Relaxed point defects in Al2SnO5 (Cmcm)

Each is one defect in a periodic cell, named by the atoms that it adds and removes. Nearby atoms may have rearranged, and its site needn't be the most stable one. Unless it was free, the lattice is the bulk crystal's, which may come from another functional.

One interstitial He atom (Al20HeO50Sn10), relaxed in r2SCAN with the lattice free:
81
Lattice="0 9.5708 -0.0004 -9.0986 -4.7854 0.0002 -18.1972 -9.5712 10.0671" pbc="T T T"
Al -9.108 -3.475 0.56
Al -7.279 1.311 0.559
Al -3.636 1.308 0.553
Al -5.45 6.096 0.56
Al -1.823 6.093 0.553
O -7.279 -2.965 0.672
O -9.11 1.82 0.688
O -5.448 1.82 0.688
O -1.827 1.826 0.704
O -3.632 6.611 0.703
O -10.925 -0.407 1.134
O -7.279 -0.414 1.123
O -3.633 -0.407 1.134
O -9.1 4.375 1.133
O -5.458 4.375 1.133
Sn -12.737 -6.565 2.548
O -9.096 -2.646 2.533
O -5.462 -2.646 2.533
Sn -10.919 -1.779 2.547
Sn -7.279 -1.78 2.536
O -7.279 2.132 2.518
Sn -9.096 3.001 2.541
Sn -5.462 3.001 2.541
O -12.74 -2.644 2.565
O -10.917 2.142 2.564
O -12.742 -5.195 3.959
O -14.571 -0.409 3.951
O -10.914 -0.409 3.959
O -7.279 -0.41 3.951
O -9.085 4.376 3.95
O -16.378 -7.749 4.397
O -14.566 -2.965 4.393
O -10.913 -2.96 4.395
O -12.744 1.825 4.395
O -9.091 1.821 4.393
Al -16.378 -3.48 4.536
Al -12.739 -3.472 4.523
Al -9.1 -3.477 4.53
Al -14.556 1.308 4.53
Al -10.917 1.313 4.523
Al -16.378 -6.087 5.579
Al -12.738 -6.083 5.595
Al -18.199 -1.298 5.579
Al -14.556 -1.298 5.579
Al -10.918 -1.298 5.595
O -18.189 -6.596 5.728
O -14.566 -6.596 5.728
O -16.378 -1.819 5.718
O -12.744 -1.814 5.712
O -10.913 2.971 5.712
O -18.229 -9.148 6.158
O -20.014 -4.361 6.16
O -16.378 -4.372 6.166
O -12.741 -4.361 6.16
O -14.526 0.423 6.158
Sn -21.839 -7.779 7.573
Sn -18.212 -7.779 7.578
O -20.025 -6.904 7.553
O -16.378 -6.941 7.609
Sn -20.014 -2.994 7.573
Sn -16.378 -3.004 7.579
O -21.829 -2.119 7.552
O -18.194 -2.128 7.585
O -14.561 -2.128 7.585
He -16.378 -0.235 7.587
Sn -14.543 1.792 7.578
O -21.83 -9.149 8.988
O -18.247 -9.147 8.997
O -23.607 -4.362 8.997
O -20.024 -4.364 8.987
O -16.378 -4.37 8.991
O -23.642 -11.381 9.43
O -25.476 -6.604 9.449
O -21.83 -6.601 9.428
O -18.211 -6.595 9.429
O -20.024 -1.815 9.428
Al -25.476 -10.881 9.555
Al -21.833 -10.863 9.571
Al -23.648 -6.086 9.569
Al -20.021 -6.077 9.57
Al -18.206 -1.3 9.569

Hf in place of one Al atom (Al19HfO50Sn10, charge +1), loosely relaxed in r2SCAN:
80
Lattice="0 -9.5708 0 0 0 10.0575 -9.0923 -4.7854 0" pbc="T T T"
Al -7.271 -8.284 0.529
Al -3.711 -8.271 0.53
Al -5.382 -3.484 0.531
Al -1.822 -3.499 0.528
Hf -0.001 -8.279 0.589
O 0 -3.046 0.645
O -7.162 -12.506 0.678
O -5.476 -7.75 0.663
O -1.932 -7.722 0.676
O -3.617 -2.965 0.662
O -7.27 -10.006 1.087
O -3.63 -9.984 1.102
O -9.091 -5.377 1.078
O -5.463 -5.198 1.102
O -1.823 -5.222 1.085
O -5.427 -12.228 2.536
Sn -3.619 -11.345 2.524
O -7.262 -7.488 2.517
O -3.665 -7.442 2.536
Sn -5.474 -6.559 2.524
O -1.83 -2.702 2.517
Sn 0.001 -1.904 2.549
O -9.091 -12.155 2.576
Sn -7.214 -11.307 2.555
Sn -1.877 -6.523 2.555
O -3.636 -9.978 3.931
O -5.456 -5.192 3.932
O 0 -0.425 3.865
O -7.26 -9.959 3.954
O -1.832 -5.174 3.954
O -7.27 -12.528 4.359
O -5.457 -7.741 4.393
O -1.823 -7.743 4.358
O -3.635 -2.956 4.393
O 0 -2.987 4.386
Al -7.256 -8.256 4.53
Al -3.645 -8.262 4.503
Al -0.001 -8.267 4.462
Al -5.447 -3.476 4.503
Al -1.836 -3.471 4.531
Al 0 -1.297 5.527
Al -7.266 -10.864 5.576
Al -3.637 -10.865 5.566
Al -5.456 -6.079 5.566
Al -1.827 -6.078 5.576
O -5.46 -11.379 5.694
O -7.287 -6.596 5.68
O -3.633 -6.594 5.694
O -0.001 -6.595 5.688
O -1.805 -1.811 5.68
O -7.274 -9.156 6.147
O -0.001 -9.155 6.084
O -3.631 -9.149 6.132
O -5.462 -4.363 6.132
O -1.82 -4.37 6.148
Sn -7.263 -7.779 7.537
Sn -3.654 -7.778 7.538
Sn -0.001 -7.782 7.482
O -5.464 -6.887 7.526
Sn -5.439 -2.992 7.537
Sn -1.828 -2.993 7.537
O -3.627 -2.102 7.526
O -7.272 -11.704 7.558
O -1.821 -6.918 7.56
O 0.001 -2.148 7.564
O -0.001 -9.238 8.862
O -7.242 -9.145 8.948
O -1.851 -4.359 8.947
O -3.641 -9.142 8.957
O -5.453 -4.356 8.957
O 0 -6.58 9.337
O -5.425 -11.372 9.373
O -7.274 -6.608 9.396
O -3.668 -6.587 9.374
O -1.818 -1.822 9.397
Al -3.623 -10.86 9.517
Al -7.221 -10.847 9.481
Al -5.469 -6.074 9.517
Al -1.872 -6.062 9.479
Al 0 -1.415 9.454

Hf in place of one Al atom (Al19HfO50Sn10, charge -1), loosely relaxed in r2SCAN:
80
Lattice="0 -9.5708 0 0 0 10.0575 -9.0923 -4.7854 0" pbc="T T T"
O -1.935 -7.734 0.443
O -7.175 -12.456 0.485
Al -3.673 -8.231 0.543
Al -5.441 -3.452 0.521
Al -1.886 -3.483 0.521
Al -7.253 -8.283 0.578
Hf -0.02 -8.27 0.654
O -5.443 -7.72 0.713
O -0.015 -3.117 0.684
O -3.689 -2.898 0.667
O -2.179 -5.161 1.02
O -7.168 -10.001 1.109
O -3.615 -9.949 1.107
O -5.518 -5.161 1.125
O -0.121 -0.641 1.054
Sn -3.7 -11.324 2.527
O -7.231 -7.44 2.524
Sn -5.36 -6.543 2.547
Sn -1.512 -6.306 2.51
O -1.889 -2.687 2.504
Sn -0.02 -1.947 2.546
O -8.563 -13.004 2.628
O -5.555 -12.173 2.58
Sn -7.426 -11.324 2.565
O -3.487 -7.345 2.556
O -3.578 -9.937 3.917
O -5.511 -5.158 3.946
O -7.222 -9.983 3.973
O -2.059 -5.133 3.985
O -0.112 -0.6 3.975
Al -9.023 -13.225 4.423
Al -3.511 -8.193 4.443
O -5.412 -7.725 4.362
O -0.019 -3.107 4.358
O -3.681 -2.895 4.387
Al -7.237 -8.26 4.504
O -1.668 -7.719 4.452
Al -1.885 -3.463 4.537
Al -5.494 -3.434 4.532
O -7.289 -12.491 4.636
Al -7.279 -10.868 5.627
Al -3.634 -10.824 5.557
Al -5.448 -6.074 5.563
Al -1.812 -6.074 5.559
Al -0.014 -1.335 5.617
O -5.43 -11.32 5.747
O -7.304 -6.616 5.657
O -3.618 -6.594 5.685
O -1.812 -1.833 5.704
O -0.011 -6.412 5.872
O -9.068 -13.95 6.13
O -7.195 -9.137 6.146
O -3.563 -9.117 6.106
O -5.406 -4.352 6.152
O -1.88 -4.359 6.159
Sn -7.258 -7.791 7.547
Sn -3.677 -7.765 7.524
Sn -0.013 -7.738 7.508
O -5.491 -6.875 7.453
Sn -5.429 -2.959 7.543
Sn -1.847 -2.997 7.54
O -3.614 -2.076 7.534
O -7.258 -11.693 7.592
O -9.091 -6.931 7.56
O -1.859 -6.93 7.614
O -9.041 -14.013 8.876
O -3.716 -9.123 8.95
O -1.828 -4.353 8.934
O -7.234 -9.132 8.976
O -5.443 -4.34 8.955
O -5.405 -11.319 9.328
O -3.749 -6.555 9.315
O -7.279 -6.615 9.418
O -0.014 -6.524 9.359
O -1.83 -1.828 9.394
Al -7.225 -10.859 9.489
Al -3.642 -10.825 9.522
Al -1.931 -6.077 9.474
Al -0.014 -1.387 9.453
Al -5.489 -6.038 9.556

Hf in place of one Al atom (Al19HfO50Sn10, charge +1), loosely relaxed in HSE06:
80
Lattice="0 -9.5708 0 0 0 10.0575 -9.0923 -4.7854 0" pbc="T T T"
Al -7.269 -8.285 0.525
Al -3.71 -8.271 0.525
Al -5.382 -3.486 0.526
Al -1.823 -3.5 0.525
Hf -0.001 -8.275 0.587
O 0 -3.044 0.648
O -7.163 -12.508 0.689
O -5.472 -7.746 0.67
O -1.93 -7.723 0.688
O -3.62 -2.961 0.67
O -7.267 -10.007 1.088
O -3.632 -9.983 1.104
O -5.461 -5.198 1.104
O -1.826 -5.222 1.087
O 0 -0.582 1.075
O -5.425 -12.205 2.542
Sn -3.619 -11.339 2.526
O -7.262 -7.467 2.514
O -3.668 -7.419 2.542
Sn -5.475 -6.553 2.526
O -1.83 -2.681 2.514
Sn 0 -1.898 2.543
Sn -7.213 -11.302 2.555
O 0 -7.354 2.562
Sn -1.879 -6.516 2.554
O -7.262 -9.958 3.95
O -3.633 -9.976 3.931
O -5.459 -5.19 3.931
O -1.83 -5.172 3.949
O 0 -0.419 3.861
O -7.273 -12.522 4.349
O -1.82 -7.736 4.348
O -5.459 -7.735 4.392
O 0 -2.979 4.374
O -3.633 -2.95 4.392
Al -7.256 -8.256 4.535
Al -3.645 -8.261 4.506
Al -0.001 -8.264 4.466
Al -5.448 -3.475 4.507
Al -1.836 -3.47 4.535
Al 0.001 -1.293 5.516
Al -7.268 -10.863 5.569
Al -3.636 -10.866 5.563
Al -5.457 -6.08 5.563
Al -1.825 -6.077 5.569
O -5.463 -11.383 5.699
O -7.292 -6.602 5.688
O -3.629 -6.597 5.699
O 0 -6.599 5.694
O -1.8 -1.816 5.687
O -7.278 -9.157 6.148
O 0 -9.156 6.084
O -3.629 -9.15 6.132
O -5.465 -4.364 6.132
O -1.815 -4.371 6.148
Sn -7.264 -7.786 7.538
Sn -3.653 -7.784 7.536
Sn -0.001 -7.787 7.482
O -5.465 -6.909 7.522
Sn -5.439 -2.999 7.537
Sn -1.827 -2.999 7.538
O -3.627 -2.124 7.522
O -7.272 -11.722 7.563
O -1.821 -6.936 7.564
O 0.001 -2.169 7.582
O 0 -9.233 8.868
O -7.24 -9.149 8.948
O -1.852 -4.363 8.947
O -3.642 -9.144 8.956
O -5.451 -4.358 8.956
O 0 -6.591 9.338
O -5.424 -11.378 9.366
O -7.272 -6.613 9.391
O -3.669 -6.591 9.366
O -1.82 -1.827 9.391
Al -3.624 -10.86 9.522
Al -7.219 -10.849 9.484
Al -5.469 -6.075 9.522
Al -1.874 -6.064 9.483
Al 0 -1.417 9.456

Hf in place of one Al atom (Al19HfO50Sn10, charge -1), loosely relaxed in HSE06:
80
Lattice="0 -9.5708 0 0 0 10.0575 -9.0923 -4.7854 0" pbc="T T T"
O -1.949 -7.738 0.434
O -7.171 -12.451 0.501
Al -3.682 -8.238 0.526
Al -5.438 -3.455 0.512
Al -1.886 -3.482 0.513
Al -7.254 -8.283 0.577
Hf -0.026 -8.258 0.654
O -5.444 -7.718 0.726
O -0.013 -3.103 0.689
O -3.692 -2.894 0.67
O -2.179 -5.158 1.013
O -7.189 -10.002 1.112
O -3.626 -9.952 1.103
O -5.512 -5.162 1.129
O -0.106 -0.631 1.061
Sn -3.691 -11.319 2.524
O -7.23 -7.423 2.521
Sn -1.53 -6.304 2.502
O -1.886 -2.663 2.496
Sn -0.018 -1.94 2.541
O -8.552 -12.967 2.635
O -5.541 -12.154 2.592
Sn -7.398 -11.325 2.567
O -3.492 -7.328 2.571
Sn -5.361 -6.539 2.55
O -3.578 -9.936 3.912
O -5.509 -5.159 3.947
O -7.251 -9.985 3.972
O -2.036 -5.129 3.98
O -0.101 -0.596 3.967
O -0.02 -3.096 4.346
Al -9.021 -13.225 4.422
Al -3.507 -8.19 4.442
O -5.418 -7.721 4.359
O -3.674 -2.888 4.387
Al -7.242 -8.26 4.509
O -1.662 -7.716 4.458
Al -1.88 -3.461 4.544
Al -5.488 -3.436 4.538
O -7.287 -12.485 4.64
Al -7.285 -10.869 5.63
Al -3.634 -10.823 5.552
Al -5.449 -6.077 5.562
Al -1.806 -6.071 5.551
Al -0.012 -1.33 5.609
O -7.31 -6.622 5.662
O -3.613 -6.598 5.685
O -1.806 -1.835 5.711
O -5.429 -11.322 5.756
O -0.013 -6.41 5.895
O -9.066 -13.95 6.133
O -7.203 -9.137 6.147
O -3.565 -9.117 6.103
O -5.405 -4.354 6.154
O -1.873 -4.357 6.16
O -5.492 -6.904 7.431
Sn -7.258 -7.797 7.548
Sn -3.677 -7.772 7.518
Sn -0.014 -7.747 7.51
Sn -5.431 -2.965 7.542
Sn -1.843 -3 7.541
O -3.613 -2.102 7.536
O -7.261 -11.717 7.596
O -9.088 -6.953 7.572
O -1.86 -6.955 7.626
O -9.043 -14.007 8.882
O -3.73 -9.129 8.939
O -1.824 -4.353 8.929
O -7.237 -9.133 8.977
O -5.446 -4.341 8.953
O -5.408 -11.325 9.319
O -3.761 -6.562 9.301
O -7.273 -6.622 9.41
O -0.015 -6.531 9.358
O -1.829 -1.833 9.391
Al -7.227 -10.863 9.491
Al -3.646 -10.828 9.52
Al -1.939 -6.079 9.47
Al -0.011 -1.382 9.46
Al -5.491 -6.034 9.566

Hf in place of one Al atom (Al19HfO50Sn10, atomic moments summing to 0.8 μB), loosely relaxed in HSE06:
80
Lattice="0 -9.5708 0 0 0 10.0575 -9.0923 -4.7854 0" pbc="T T T"
Al -7.265 -8.29 0.548
Al -3.701 -8.263 0.518
O -1.943 -7.741 0.461
Al -5.396 -3.481 0.509
Al -1.848 -3.488 0.498
O -7.159 -12.486 0.602
Hf -0.023 -8.269 0.598
O -3.642 -2.925 0.645
O -5.462 -7.745 0.684
O -0.009 -3.064 0.663
O -2.043 -5.179 1.024
O -7.254 -10.014 1.11
O -3.615 -9.972 1.1
O -5.483 -5.189 1.109
O -0.03 -0.589 1.072
O -5.434 -12.219 2.543
Sn -3.627 -11.33 2.522
O -7.252 -7.455 2.51
O -3.609 -7.419 2.526
Sn -5.428 -6.56 2.531
O -1.848 -2.675 2.508
Sn -0.008 -1.909 2.541
O -8.915 -12.469 2.62
Sn -7.233 -11.344 2.566
Sn -1.792 -6.432 2.55
O -7.248 -9.977 3.948
O -3.613 -9.967 3.927
O -5.47 -5.192 3.94
O -0.009 -0.468 3.892
O -1.992 -5.143 3.997
O -5.441 -7.744 4.378
O -0.007 -3.023 4.355
O -3.642 -2.922 4.409
Al -9.075 -13.082 4.468
O -7.229 -12.518 4.469
Al -7.25 -8.268 4.521
Al -3.6 -8.245 4.497
O -1.795 -7.741 4.465
Al -5.438 -3.481 4.533
Al -1.848 -3.466 4.554
Al -9.082 -6.087 5.528
Al -7.26 -10.884 5.58
Al -3.632 -10.851 5.566
Al -5.463 -6.089 5.572
Al -1.834 -6.09 5.576
O -9.085 -11.358 5.717
O -5.437 -11.355 5.737
O -7.299 -6.622 5.663
O -3.647 -6.589 5.723
O -1.789 -1.815 5.695
O -9.062 -13.951 6.103
O -7.268 -9.166 6.142
O -3.623 -9.145 6.131
O -5.431 -4.369 6.15
O -1.788 -4.369 6.165
Sn -9.091 -12.563 7.488
Sn -7.27 -7.812 7.541
Sn -3.672 -7.772 7.529
O -5.502 -6.914 7.482
Sn -5.434 -2.982 7.537
Sn -1.817 -2.99 7.535
O -3.612 -2.118 7.526
O -7.268 -11.722 7.562
O -9.076 -6.945 7.586
O -1.825 -6.942 7.569
O -9.039 -14.02 8.87
O -3.71 -9.142 8.94
O -5.462 -4.354 8.947
O -1.82 -4.357 8.922
O -7.238 -9.155 8.965
O -9.086 -11.356 9.344
O -5.417 -11.358 9.34
O -3.725 -6.562 9.298
O -7.27 -6.628 9.411
O -1.815 -1.814 9.385
Al -7.223 -10.865 9.495
Al -3.631 -10.847 9.514
Al -9.084 -6.189 9.46
Al -5.487 -6.062 9.53
Al -1.913 -6.072 9.464

One interstitial H atom (Al20HO50Sn10, charge +1), loosely relaxed in r2SCAN:
81
Lattice="0 -9.5708 0 0 0 10.0575 -9.0923 -4.7854 0" pbc="T T T"
Al -7.285 -8.25 0.536
Al -3.648 -8.27 0.53
Al -0.016 -8.257 0.525
Al -5.452 -3.477 0.533
Al -1.824 -3.478 0.528
O -7.288 -12.527 0.655
O -5.464 -7.742 0.668
O -1.828 -7.738 0.653
O -3.633 -2.958 0.655
O -0.012 -2.952 0.666
O -7.278 -9.968 1.106
O -3.626 -9.981 1.107
O -5.468 -5.193 1.107
O -1.837 -5.189 1.11
O -0.007 -0.397 1.099
O -5.452 -12.234 2.514
Sn -3.641 -11.352 2.516
Sn -7.27 -11.346 2.498
O -3.636 -7.459 2.532
O -7.288 -7.422 2.535
O -0.017 -7.442 2.534
Sn -5.454 -6.567 2.519
Sn -1.839 -6.564 2.508
O -1.83 -2.667 2.537
Sn -0.019 -1.772 2.511
O -7.293 -9.994 3.924
O -3.646 -10.002 3.937
O -5.41 -5.2 3.939
O -1.815 -5.228 3.939
O -0.065 -0.411 3.967
O -7.281 -12.544 4.317
Al -9.084 -13.014 4.385
O -5.453 -7.765 4.364
O -1.814 -7.783 4.415
O -3.646 -2.986 4.407
O -0.021 -2.981 4.368
Al -7.272 -8.276 4.48
Al -3.643 -8.283 4.495
Al -5.473 -3.478 4.477
Al -1.838 -3.507 4.484
Al -0.005 -1.416 5.524
Al -7.268 -10.865 5.557
Al -3.645 -10.88 5.57
O -7.28 -6.634 5.641
Al -5.467 -6.109 5.553
Al -1.836 -6.102 5.573
O -9.089 -11.445 5.696
O -5.47 -11.405 5.679
O -3.655 -6.583 5.701
O -1.815 -1.782 5.71
O -7.287 -9.159 6.125
O -3.647 -9.156 6.134
O -5.744 -4.376 6.136
O -1.814 -4.372 6.129
O -8.655 -13.983 6.17
H -7.652 -4.471 6.152
Sn -7.279 -7.798 7.543
Sn -3.661 -7.786 7.545
O -9.087 -6.908 7.501
O -5.477 -6.9 7.522
O -1.831 -6.925 7.512
Sn -5.461 -2.992 7.547
Sn -1.818 -3.001 7.543
O -3.644 -2.138 7.515
Sn -9.089 -12.485 7.585
O -7.268 -11.656 7.555
O -0.038 -9.136 8.928
O -3.653 -9.154 8.957
O -7.28 -9.143 8.965
O -5.447 -4.364 8.953
O -1.821 -4.368 8.955
O -5.453 -11.385 9.404
O -7.288 -6.588 9.394
O -3.651 -6.599 9.386
O -0.011 -6.579 9.405
O -1.818 -1.81 9.377
Al -7.263 -10.853 9.537
Al -3.638 -10.867 9.536
Al -5.469 -6.078 9.533
Al -1.844 -6.073 9.545
Al -0.008 -1.289 9.523

One interstitial H atom (Al20HO50Sn10, charge -1), loosely relaxed in r2SCAN:
81
Lattice="0 -9.5708 0 0 0 10.0575 -9.0923 -4.7854 0" pbc="T T T"
Al -9.048 -13.019 0.549
Al -7.312 -8.266 0.532
Al -3.603 -8.265 0.538
O -7.243 -12.508 0.609
Al -5.457 -3.536 0.561
Al -1.865 -3.448 0.55
O -3.672 -2.937 0.605
O -5.46 -7.815 0.679
O -1.779 -7.715 0.658
O -0.039 -2.93 0.661
O -7.485 -9.971 1.061
O -3.429 -9.973 1.063
O -5.459 -5.269 1.081
O -9.065 -5.173 1.105
O -1.847 -5.173 1.104
O -8.997 -12.182 2.513
Sn -7.097 -11.261 2.511
Sn -3.819 -11.263 2.512
H -5.458 -10.24 2.515
O -7.313 -7.436 2.521
O -3.599 -7.438 2.503
Sn -5.454 -6.624 2.512
Sn -1.754 -6.553 2.511
O -5.457 -3 2.51
O -1.917 -2.61 2.509
Sn -0.067 -1.768 2.512
O -5.454 -5.268 3.943
O -9.068 -5.173 3.919
O -1.849 -5.173 3.919
O -7.491 -9.973 3.959
O -3.426 -9.972 3.961
O -5.455 -7.815 4.343
O -7.242 -12.508 4.415
O -1.783 -7.715 4.363
O -3.672 -2.936 4.416
O -0.044 -2.929 4.366
Al -9.05 -13.018 4.473
Al -7.312 -8.264 4.482
Al -3.603 -8.265 4.488
Al -5.457 -3.534 4.463
Al -1.867 -3.448 4.473
Al -1.819 -6.064 5.548
Al -0.005 -1.28 5.548
Al -7.29 -10.863 5.565
Al -3.625 -10.862 5.567
Al -5.456 -6.092 5.572
O -5.456 -11.325 5.701
O -7.271 -6.603 5.669
O -3.641 -6.603 5.674
O -0.013 -6.582 5.721
O -1.812 -1.794 5.724
O -9.079 -13.92 6.121
O -7.268 -9.137 6.133
O -3.645 -9.137 6.136
O -5.457 -4.361 6.13
O -1.836 -4.349 6.121
O -7.28 -11.688 7.538
Sn -7.274 -7.773 7.537
Sn -3.641 -7.773 7.542
Sn -0.013 -7.77 7.54
O -9.077 -6.891 7.536
O -5.458 -6.883 7.541
O -1.837 -6.89 7.542
Sn -5.459 -2.974 7.541
Sn -1.81 -2.982 7.54
O -3.637 -2.119 7.543
O -7.274 -9.138 8.942
O -3.644 -9.137 8.946
O -9.078 -13.921 8.959
O -5.459 -4.361 8.951
O -1.833 -4.349 8.959
O -5.459 -11.323 9.378
O -7.274 -6.603 9.408
O -3.642 -6.602 9.41
O -0.011 -6.581 9.358
O -1.808 -1.796 9.358
Al -7.29 -10.863 9.513
Al -3.625 -10.864 9.513
Al -5.459 -6.093 9.509
Al -1.818 -6.064 9.532
Al -0.004 -1.279 9.534

One interstitial H atom (Al20HO50Sn10, atomic moments summing to 0.6 μB), loosely relaxed in r2SCAN:
81
Lattice="0 -9.5708 0 0 0 10.0575 -9.0923 -4.7854 0" pbc="T T T"
Al -7.284 -8.263 0.524
Al -3.631 -8.262 0.527
Al 0.001 -8.265 0.529
Al -5.458 -3.485 0.533
Al -1.823 -3.478 0.529
O -1.814 -7.745 0.649
O -7.274 -12.535 0.652
O -5.459 -7.765 0.663
O -3.642 -2.964 0.651
O -0.006 -2.96 0.651
O -7.333 -9.985 1.091
O -3.581 -9.985 1.091
O -5.459 -5.206 1.097
O -1.82 -5.196 1.098
O 0 -0.411 1.099
O -5.458 -12.263 2.511
Sn -7.275 -11.352 2.511
Sn -3.639 -11.353 2.511
H -5.456 -9.662 2.522
O -7.282 -7.443 2.517
O -3.633 -7.444 2.507
O -0.001 -7.447 2.513
Sn -5.457 -6.575 2.511
Sn -1.815 -6.564 2.511
O -1.822 -2.663 2.51
Sn -0.009 -1.78 2.512
O -7.334 -9.985 3.931
O -3.579 -9.984 3.931
O -5.456 -5.206 3.925
O -1.821 -5.196 3.925
O -0.001 -0.411 3.925
O -7.273 -12.534 4.371
O -5.456 -7.765 4.36
O -1.816 -7.744 4.372
O -3.641 -2.963 4.37
O -0.009 -2.96 4.374
Al -7.284 -8.262 4.495
Al -3.631 -8.263 4.498
Al 0.001 -8.264 4.493
Al -5.457 -3.485 4.489
Al -1.824 -3.479 4.494
Al -7.281 -10.87 5.564
Al -3.634 -10.87 5.564
Al -5.457 -6.081 5.56
Al -1.821 -6.083 5.558
Al -0.002 -1.299 5.558
O -5.457 -11.374 5.678
O -7.272 -6.599 5.679
O -3.642 -6.599 5.681
O -0.004 -6.598 5.695
O -1.82 -1.813 5.695
O -9.09 -13.937 6.128
O -7.269 -9.15 6.128
O -3.645 -9.15 6.13
O -5.457 -4.362 6.127
O -1.827 -4.365 6.129
O -7.276 -11.689 7.539
Sn -7.271 -7.78 7.539
Sn -3.644 -7.78 7.541
Sn -0.006 -7.781 7.54
O -9.087 -6.906 7.538
O -5.457 -6.895 7.54
O -1.827 -6.906 7.542
Sn -5.458 -2.991 7.54
Sn -1.816 -2.993 7.54
O -3.64 -2.119 7.542
O -7.271 -9.151 8.949
O -9.088 -13.937 8.952
O -3.646 -9.15 8.951
O -5.458 -4.362 8.953
O -1.825 -4.365 8.952
O -5.458 -11.374 9.401
O -7.273 -6.6 9.399
O -3.642 -6.599 9.401
O -0.003 -6.598 9.385
O -1.818 -1.813 9.386
Al -7.281 -10.87 9.516
Al -3.634 -10.871 9.515
Al -5.458 -6.082 9.52
Al -1.82 -6.084 9.523
Al -0.001 -1.298 9.524

Nb in place of one Al atom (Al19NbO50Sn10, charge +2), loosely relaxed in r2SCAN:
80
Lattice="0 -9.5708 0 0 0 10.0575 -9.0923 -4.7854 0" pbc="T T T"
Al -7.272 -8.286 0.539
Al -3.727 -8.275 0.541
Al -5.366 -3.49 0.541
Al -1.821 -3.5 0.539
Nb -0.001 -8.295 0.573
O -7.215 -12.559 0.675
O -5.49 -7.755 0.661
O -1.878 -7.774 0.672
O -3.603 -2.97 0.659
O 0 -3.011 0.66
O -7.292 -10.026 1.073
O -3.623 -9.987 1.104
O -5.468 -5.202 1.104
O -1.801 -5.242 1.072
O 0.001 -0.549 1.074
O -5.444 -12.228 2.478
Sn -3.627 -11.346 2.524
O -7.262 -7.484 2.513
O -3.647 -7.443 2.478
O -0.001 -7.374 2.523
Sn -5.463 -6.56 2.525
O -1.831 -2.7 2.513
Sn -7.219 -11.293 2.566
Sn -1.874 -6.508 2.568
Sn -0.002 -1.914 2.559
O -3.649 -9.977 3.93
O -5.444 -5.191 3.93
O 0.001 -0.426 3.858
O -7.268 -9.946 3.958
O -1.824 -5.159 3.959
O -7.279 -12.523 4.344
O -1.815 -7.738 4.345
O -5.442 -7.736 4.378
O -3.65 -2.951 4.379
O 0.001 -2.978 4.395
Al -3.639 -8.27 4.51
Al -0.001 -8.277 4.461
Al -7.246 -8.245 4.54
Al -5.454 -3.484 4.51
Al -1.845 -3.458 4.54
Al 0 -1.306 5.527
Al -3.649 -10.862 5.563
Al -7.262 -10.848 5.576
Al -5.444 -6.077 5.563
Al -1.831 -6.062 5.576
O -5.47 -11.384 5.7
O -7.277 -6.595 5.681
O -3.622 -6.598 5.7
O 0 -6.589 5.689
O -1.816 -1.809 5.682
O -3.619 -9.151 6.135
O -0.001 -9.161 6.085
O -5.474 -4.366 6.135
O -7.257 -9.148 6.154
O -1.836 -4.362 6.154
Sn -7.255 -7.764 7.536
Sn -3.654 -7.788 7.543
Sn 0 -7.765 7.452
O -5.452 -6.88 7.55
Sn -5.441 -3.002 7.543
Sn -1.835 -2.977 7.536
O -7.274 -11.696 7.585
O -9.091 -6.922 7.568
O -1.82 -6.911 7.586
O -3.64 -2.095 7.551
O -0.001 -9.224 8.87
O -7.274 -9.131 8.949
O -1.82 -4.345 8.949
O -3.65 -9.145 8.965
O -5.443 -4.359 8.965
O -5.443 -11.39 9.414
O -7.281 -6.594 9.397
O -3.65 -6.605 9.413
O 0 -6.61 9.353
O -1.811 -1.808 9.396
Al 0 -1.442 9.431
Al -3.625 -10.864 9.522
Al -7.215 -10.83 9.455
Al -5.468 -6.078 9.521
Al -1.878 -6.044 9.454

Nb in place of one Al atom (Al19NbO50Sn10, atomic moments summing to 1.8 μB), loosely relaxed in r2SCAN:
80
Lattice="0 -9.5708 0 0 0 10.0575 -9.0923 -4.7854 0" pbc="T T T"
Al -7.268 -8.284 0.516
Al -3.705 -8.252 0.533
Al -5.394 -3.466 0.536
Al -1.823 -3.497 0.517
Nb -0.006 -8.32 0.604
O -9.09 -7.87 0.607
O -7.142 -12.447 0.687
O -5.473 -7.739 0.67
O -1.96 -7.647 0.65
O -3.624 -2.953 0.667
O -7.254 -9.981 1.093
O -3.604 -9.972 1.105
O -9.055 -5.44 1.053
O -5.473 -5.188 1.109
O -1.84 -5.194 1.097
Sn -7.232 -11.32 2.538
Sn -3.614 -11.339 2.528
O -7.258 -7.499 2.533
O -3.67 -7.439 2.544
Sn -5.478 -6.558 2.531
Sn -1.86 -6.532 2.54
O -1.832 -2.707 2.522
O -5.416 -12.221 2.558
Sn -9.09 -6.695 2.559
O -0.001 -7.344 2.67
O -7.24 -9.97 3.946
O -3.63 -9.973 3.937
O -5.461 -5.189 3.939
O -1.852 -5.185 3.95
O -0.008 -0.417 3.869
O -7.252 -12.533 4.383
O -1.84 -7.75 4.381
O -5.457 -7.742 4.404
O -3.629 -2.953 4.406
O -0.004 -2.997 4.384
Al -7.253 -8.267 4.52
Al -3.645 -8.255 4.516
Al 0.001 -8.245 4.458
Al -5.443 -3.469 4.509
Al -1.838 -3.484 4.524
Al -0.002 -1.279 5.525
Al -7.268 -10.883 5.567
Al -3.632 -10.866 5.57
Al -5.459 -6.082 5.573
Al -1.823 -6.096 5.572
O -5.448 -11.371 5.697
O -7.296 -6.596 5.674
O -3.639 -6.588 5.691
O 0 -6.586 5.694
O -1.799 -1.808 5.686
O -9.083 -13.925 6.078
O -7.275 -9.165 6.135
O -3.639 -9.149 6.14
O -5.443 -4.362 6.138
O -1.819 -4.378 6.14
O -7.261 -11.706 7.549
Sn -7.262 -7.793 7.528
Sn -3.657 -7.767 7.54
Sn -0.001 -7.784 7.514
O -5.472 -6.886 7.49
Sn -5.437 -2.983 7.54
Sn -1.829 -3.006 7.534
O -3.621 -2.1 7.519
O -1.832 -6.919 7.55
O 0.001 -2.181 7.57
O -0.031 -9.291 8.816
O -7.197 -9.154 8.94
O -1.893 -4.37 8.943
O -3.653 -9.134 8.962
O -5.469 -4.347 8.963
O -9.088 -11.319 9.308
O -3.695 -6.567 9.348
O -5.413 -11.361 9.363
O -7.261 -6.616 9.377
Al -9.089 -6.21 9.443
O -1.825 -1.833 9.392
Al -7.237 -10.855 9.496
Al -3.621 -10.855 9.517
Al -5.476 -6.063 9.521
Al -1.861 -6.075 9.498
